Relaxed structures from a DFT study of these cases:
- a 2-atom Mo cluster on monolayer MoTe2
- a single Mo adatom on monolayer MoTe2
- a 3-atom Mo cluster on monolayer MoTe2
- a 4-atom Mo cluster on monolayer MoTe2
- a 5-atom Mo cluster on monolayer MoTe2
- a 6-atom Mo cluster on monolayer MoTe2

They can include metastable forms and reference structures, such as a clean host or a free molecule. Learned potentials proposed many of the starting structures, and made any amorphous part.

A slab (Mo22Te32, net moment 1.7 μB), relaxed in rev-vdW-DF2:
54
Lattice="14.1524 0 0 7.0762 12.2564 0 0 0 22.0907" pbc="T T F"
Te 3.535 4.057 1.933
Te 14.118 10.236 1.932
Te 1.771 1.024 2.01
Te 5.299 1.037 2.004
Te 8.842 1.014 1.987
Te 12.382 1.011 1.976
Te 7.067 4.073 1.98
Te 10.599 4.087 1.981
Te 14.148 4.056 1.961
Te 8.854 7.147 1.986
Te 5.329 7.163 1.986
Te 12.37 7.152 1.962
Te 15.929 7.163 2.008
Te 7.089 10.218 2.004
Te 10.619 10.212 2.023
Te 17.717 10.228 1.955
Mo 15.895 9.322 3.749
Mo 3.542 0.013 3.817
Mo 14.14 0.004 3.812
Mo 12.359 3.049 3.775
Mo 1.789 3.094 3.805
Mo 5.284 3.095 3.801
Mo 8.834 3.057 3.793
Mo 3.598 6.041 3.757
Mo 7.106 6.104 3.786
Mo 10.621 6.123 3.796
Mo 14.084 6.082 3.763
Mo 8.839 9.174 3.818
Mo 12.431 9.184 3.802
Mo 19.459 9.217 3.812
Mo 14.145 12.234 3.793
Mo 17.7 12.254 3.787
Te 15.918 7.185 5.389
Te 1.767 1.031 5.617
Te 5.319 1.034 5.61
Te 8.842 1.016 5.6
Te 12.366 1.027 5.615
Te 7.085 4.075 5.62
Te 10.601 4.071 5.606
Te 14.13 4.073 5.595
Te 5.331 7.148 5.588
Te 8.852 7.128 5.622
Te 12.408 7.133 5.633
Te 7.083 10.22 5.632
Te 10.631 10.207 5.608
Te 14.157 10.227 5.642
Te 17.683 10.2 5.635
Te 3.515 4.111 5.675
Mo 15.819 7.257 8.088
Mo 16.958 5.172 8.178
Mo 4.4 7.093 8.239
Mo 17.515 8.955 8.244
Mo 14.491 4.87 8.295
Mo 13.471 6.732 8.295

A slab (Mo22Te32), relaxed in PBEsol:
54
Lattice="13.9651 0 0 6.9826 12.0942 0 0 0 21.7983" pbc="T T F"
Te 12.222 0.948 1.884
Te 5.226 1.001 1.92
Te 8.712 0.979 1.931
Te 6.949 4.034 1.931
Te 14.025 4.052 1.874
Te 8.677 7.087 1.882
Te 12.267 7.096 1.876
Te 6.984 10.08 1.944
Te 1.741 1.003 1.968
Te 3.506 4.026 1.955
Te 10.463 4.026 1.954
Te 5.234 7.054 1.971
Te 15.708 7.053 1.981
Te 10.467 10.078 1.968
Te 13.968 10.095 1.955
Te 17.454 10.076 1.97
Mo 12.368 2.941 3.647
Mo 10.474 6.216 3.647
Mo 8.623 2.963 3.725
Mo 15.703 3.042 3.747
Mo 12.232 9.057 3.747
Mo 3.514 0.013 3.761
Mo 6.943 0.029 3.752
Mo 10.488 0.033 3.755
Mo 5.243 2.973 3.75
Mo 3.498 6.031 3.769
Mo 7.02 6.043 3.757
Mo 13.91 6.013 3.75
Mo 8.704 9.049 3.754
Mo 5.256 9.082 3.763
Mo 15.7 9.084 3.769
Mo 20.918 12.085 3.755
Te 10.541 4.07 5.171
Te 1.739 1.01 5.542
Te 15.691 7.043 5.543
Te 10.471 10.072 5.542
Te 5.238 1.008 5.603
Te 8.731 0.965 5.624
Te 12.206 1.021 5.596
Te 3.499 4.005 5.556
Te 13.973 4.028 5.593
Te 6.946 4.053 5.623
Te 8.734 7.037 5.598
Te 5.243 7.059 5.553
Te 12.22 7.063 5.59
Te 6.993 10.084 5.574
Te 13.947 10.098 5.558
Te 17.463 10.082 5.553
Mo 9.066 3.222 7.125
Mo 11.804 3.347 7.388
Mo 10.548 5.522 7.391
Mo 10.188 2.515 9.244
Mo 9.019 4.535 9.243
Mo 11.412 4.565 9.463

A slab (Mo22Te32), relaxed in rev-vdW-DF2:
54
Lattice="14.1524 0 0 7.0762 12.2564 0 0 0 22.0907" pbc="T T F"
Te 12.387 0.959 1.929
Te 14.213 4.107 1.92
Te 8.793 7.184 1.928
Te 12.432 7.191 1.92
Te 1.768 1.015 2.012
Te 5.294 1.014 1.964
Te 8.825 0.995 1.979
Te 3.557 4.082 2.007
Te 7.042 4.082 1.979
Te 10.601 4.078 1.977
Te 15.92 7.149 2.024
Te 5.3 7.151 2.015
Te 7.076 10.214 1.986
Te 10.608 10.215 2.013
Te 14.158 10.232 2.006
Te 17.688 10.206 2.014
Mo 12.523 2.987 3.688
Mo 10.616 6.288 3.688
Mo 3.562 0.014 3.815
Mo 7.027 0.037 3.805
Mo 10.626 0.024 3.802
Mo 5.317 3.003 3.804
Mo 8.754 3.013 3.776
Mo 15.911 3.08 3.797
Mo 3.542 6.121 3.823
Mo 7.104 6.126 3.803
Mo 14.104 6.1 3.802
Mo 5.327 9.205 3.815
Mo 8.818 9.178 3.803
Mo 12.393 9.175 3.798
Mo 15.916 9.199 3.823
Mo 21.204 12.241 3.804
Te 10.689 4.129 5.239
Te 1.762 1.022 5.601
Te 12.371 1.037 5.636
Te 3.546 4.061 5.611
Te 14.153 4.076 5.642
Te 8.853 7.13 5.638
Te 15.901 7.138 5.61
Te 5.315 7.154 5.613
Te 12.375 7.154 5.641
Te 7.086 10.22 5.635
Te 10.611 10.206 5.6
Te 14.134 10.232 5.612
Te 17.698 10.218 5.614
Te 5.304 1.019 5.668
Te 8.854 0.983 5.681
Te 7.047 4.113 5.683
Mo 9.189 3.264 7.196
Mo 11.942 3.392 7.497
Mo 10.68 5.571 7.503
Mo 10.29 2.527 9.328
Mo 9.11 4.563 9.329
Mo 11.524 4.594 9.578
